Relaxed structures: P3121 Te(10-10) on Pnma YF3(010)

3 cells of Te(10-10) on 3 of YF3(010), with [1-21-3] along [101]; the film is strained by +4.0% and +0.0% in the plane and −2.9% along its normal. The learned potential PET-MAD placed the film on the substrate, for up to three pairs of terminations. DFT then relaxed up to 6 Å on each side of the interface, with the rest of the substrate held and the rest of the film rigid, and the same atoms of each slab alone.

The interface (F108Te54Y36), relaxed in r2SCAN+rVV10:
198
Lattice="4.3396 6.3697 0 -8.6792 6.3697 0 0 0 56" pbc="T T F"
F -0.599 1.006 6.582
F -1.571 4.191 6.582
F 2.769 4.191 6.582
F -4.939 7.376 6.582
F -0.599 7.376 6.582
F -1.571 10.561 6.582
F -3.891 3.318 7.807
F 0.448 3.318 7.807
Y -4.68 5.559 7.85
Y -0.341 5.559 7.85
F -6.954 6.501 7.807
F -2.614 6.501 7.807
F 1.725 6.501 7.807
F -3.891 9.688 7.807
Y -4.68 11.929 7.85
Y -1.828 2.375 7.851
Y -6.168 8.745 7.851
Y -1.828 8.745 7.851
F -0.55 1.052 9.167
F -1.62 4.237 9.168
F 2.72 4.237 9.168
F -4.889 7.422 9.167
F -0.55 7.422 9.167
F -1.62 10.607 9.168
F -2.689 2.14 10.002
F -3.819 5.327 10.002
F 0.52 5.327 10.002
F -7.028 8.51 10.002
F -2.689 8.51 10.002
F -3.819 11.697 10.002
Y 0.273 0.836 11.294
F -0.369 3.051 11.303
Y -2.446 4.021 11.294
Y 1.893 4.021 11.294
F -6.138 6.234 11.303
F -1.799 6.234 11.303
F 2.541 6.234 11.303
Y -4.067 7.206 11.294
Y 0.272 7.206 11.294
F -4.709 9.421 11.303
F -0.369 9.421 11.303
Y -2.447 10.391 11.294
F -2.68 2.127 12.582
F -3.829 5.311 12.582
F 0.511 5.311 12.582
F -7.02 8.496 12.582
F -2.68 8.496 12.582
F -3.829 11.681 12.582
F -0.511 1.058 13.444
F -1.659 4.243 13.444
F 2.68 4.243 13.444
F -4.85 7.428 13.444
F -0.511 7.428 13.444
F -1.659 10.613 13.444
Y -1.898 2.351 14.722
F -3.97 3.319 14.722
F 0.369 3.319 14.722
Y -4.611 5.535 14.722
Y -0.272 5.535 14.722
F -6.879 6.504 14.722
F -2.539 6.504 14.722
F 1.801 6.504 14.722
Y -6.238 8.72 14.722
Y -1.898 8.72 14.722
F -3.97 9.689 14.722
Y -4.611 11.905 14.722
F -0.511 1.058 15.999
F -1.659 4.243 15.999
F 2.68 4.243 15.999
F -4.85 7.428 15.999
F -0.511 7.428 15.999
F -1.659 10.613 15.999
F -2.68 2.127 16.862
F -3.829 5.311 16.862
F 0.511 5.311 16.862
F -7.02 8.496 16.862
F -2.68 8.496 16.862
F -3.829 11.681 16.862
Y 0.272 0.834 18.14
F -0.369 3.051 18.14
Y -2.441 4.019 18.14
Y 1.898 4.019 18.14
F -6.14 6.235 18.14
F -1.801 6.235 18.14
F 2.539 6.235 18.14
Y -4.068 7.204 18.14
Y 0.272 7.204 18.14
F -4.709 9.42 18.14
F -0.369 9.42 18.14
Y -2.441 10.389 18.14
F -2.68 2.127 19.417
F -3.829 5.311 19.417
F 0.511 5.311 19.417
F -7.02 8.496 19.417
F -2.68 8.496 19.417
F -3.829 11.681 19.417
F -0.511 1.058 20.279
F -1.659 4.243 20.279
F 2.68 4.243 20.279
F -4.85 7.428 20.279
F -0.511 7.428 20.279
F -1.659 10.613 20.279
F -3.964 3.326 21.548
F 0.373 3.325 21.547
F -6.884 6.503 21.548
F 1.796 6.511 21.547
Y -6.228 8.721 21.548
Y -4.623 11.906 21.549
Y -1.892 2.357 21.556
Y -4.622 5.534 21.556
Y -0.278 5.543 21.562
F -2.543 6.507 21.555
Y -1.887 8.719 21.56
F -3.966 9.69 21.554
F 2.688 4.231 22.847
F -0.536 1.041 22.85
F -1.635 4.232 22.858
F -4.87 7.407 22.855
F -0.518 7.423 22.861
F -1.639 10.586 22.862
F -7.073 8.492 23.642
F -2.722 2.15 23.683
F -3.781 5.31 23.674
F 0.554 5.324 23.676
F -2.723 8.486 23.681
F -3.79 11.674 23.66
Y 0.33 0.79 24.962
F -0.41 3.055 25.044
Y -2.487 4.011 24.994
Y 1.829 3.975 24.966
F -6.077 6.186 25.022
F -1.713 6.247 25.039
F 2.601 6.242 25.024
Y -4.017 7.164 24.985
Y 0.357 7.192 25.019
F -4.785 9.417 25
Y -2.524 10.339 24.99
F -0.454 9.413 25.075
F -2.696 2.209 26.242
F 0.596 5.344 26.222
F -3.731 5.365 26.244
F -7.037 8.455 26.171
F -3.816 11.7 26.219
F -2.813 8.525 26.261
Te -0.666 7.861 28.621
Te -6.407 5.713 28.673
Te 0.807 3.699 28.806
Te -0.512 1.332 29.546
Te -1.976 5.531 29.55
Te -3.479 9.819 29.62
Te -3.073 2.313 30.477
Te -4.51 6.548 30.538
Te 2.727 4.486 30.693
Te 0.052 5.912 32.398
Te -7.169 8.028 32.399
Te -1.387 10.152 32.387
Te -1.311 3.582 33.344
Te -2.758 7.829 33.344
Te -4.204 12.075 33.344
Te -3.804 4.505 34.368
Te 1.982 6.628 34.368
Te -5.251 8.751 34.368
Te 0.78 3.788 36.125
Te -6.452 5.911 36.125
Te -0.666 8.034 36.125
Te -0.588 1.459 37.102
Te -2.034 5.706 37.102
Te -3.481 9.952 37.102
Te -3.081 2.382 38.125
Te 2.705 4.505 38.125
Te -4.528 6.628 38.125
Te 0.057 5.911 39.883
Te -7.176 8.034 39.883
Te -1.389 10.157 39.883
Te -1.311 3.582 40.86
Te -2.758 7.829 40.86
Te -4.204 12.075 40.86
Te -3.804 4.505 41.883
Te 1.982 6.628 41.883
Te -5.251 8.751 41.883
Te 0.78 3.788 43.641
Te -6.452 5.911 43.641
Te -0.666 8.034 43.641
Te -0.588 1.459 44.618
Te -2.034 5.706 44.618
Te -3.481 9.952 44.618
Te -3.09 2.405 45.611
Te 2.696 4.528 45.611
Te -4.537 6.651 45.611
Te 0.016 5.983 47.44
Te -7.217 8.106 47.44
Te -1.431 10.229 47.44
Te -1.337 3.682 48.516
Te -2.783 7.929 48.516
Te -4.23 12.175 48.516
Te -3.83 4.564 49.383
Te 1.957 6.687 49.383
Te -5.276 8.81 49.383

The strained slab of P3121 Te(10-10) alone (Te54), relaxed in r2SCAN+rVV10:
54
Lattice="4.3396 6.3697 0 -8.6792 6.3697 0 0 0 34.56" pbc="T T F"
Te 0.842 3.629 6.932
Te -6.39 5.753 6.932
Te -0.604 7.876 6.932
Te -0.546 1.373 7.849
Te -1.992 5.62 7.849
Te -3.439 9.867 7.849
Te -3.075 2.352 8.854
Te 2.711 4.475 8.854
Te -4.522 6.599 8.854
Te 0.048 5.914 10.673
Te -7.185 8.037 10.673
Te -1.399 10.16 10.673
Te -1.329 3.594 11.63
Te -2.776 7.84 11.63
Te -4.222 12.086 11.63
Te -3.823 4.516 12.653
Te 1.964 6.639 12.653
Te -5.269 8.762 12.653
Te 0.762 3.799 14.411
Te -6.471 5.922 14.411
Te -0.684 8.046 14.411
Te -0.606 1.47 15.388
Te -2.053 5.717 15.388
Te -3.499 9.963 15.388
Te -3.099 2.393 16.411
Te 2.687 4.516 16.411
Te -4.546 6.639 16.411
Te 0.039 5.922 18.169
Te -7.194 8.046 18.169
Te -1.408 10.169 18.169
Te -1.329 3.594 19.145
Te -2.776 7.84 19.145
Te -4.222 12.086 19.145
Te -3.823 4.516 20.169
Te 1.964 6.639 20.169
Te -5.269 8.762 20.169
Te 0.762 3.799 21.927
Te -6.471 5.922 21.927
Te -0.684 8.046 21.927
Te -0.606 1.47 22.903
Te -2.053 5.717 22.903
Te -3.499 9.963 22.903
Te -3.108 2.416 23.896
Te 2.678 4.539 23.896
Te -4.555 6.662 23.896
Te -0.002 5.994 25.726
Te -7.235 8.117 25.726
Te -1.449 10.241 25.726
Te -1.355 3.693 26.801
Te -2.801 7.94 26.801
Te -4.248 12.186 26.801
Te -3.848 4.575 27.669
Te 1.939 6.698 27.669
Te -5.294 8.821 27.669
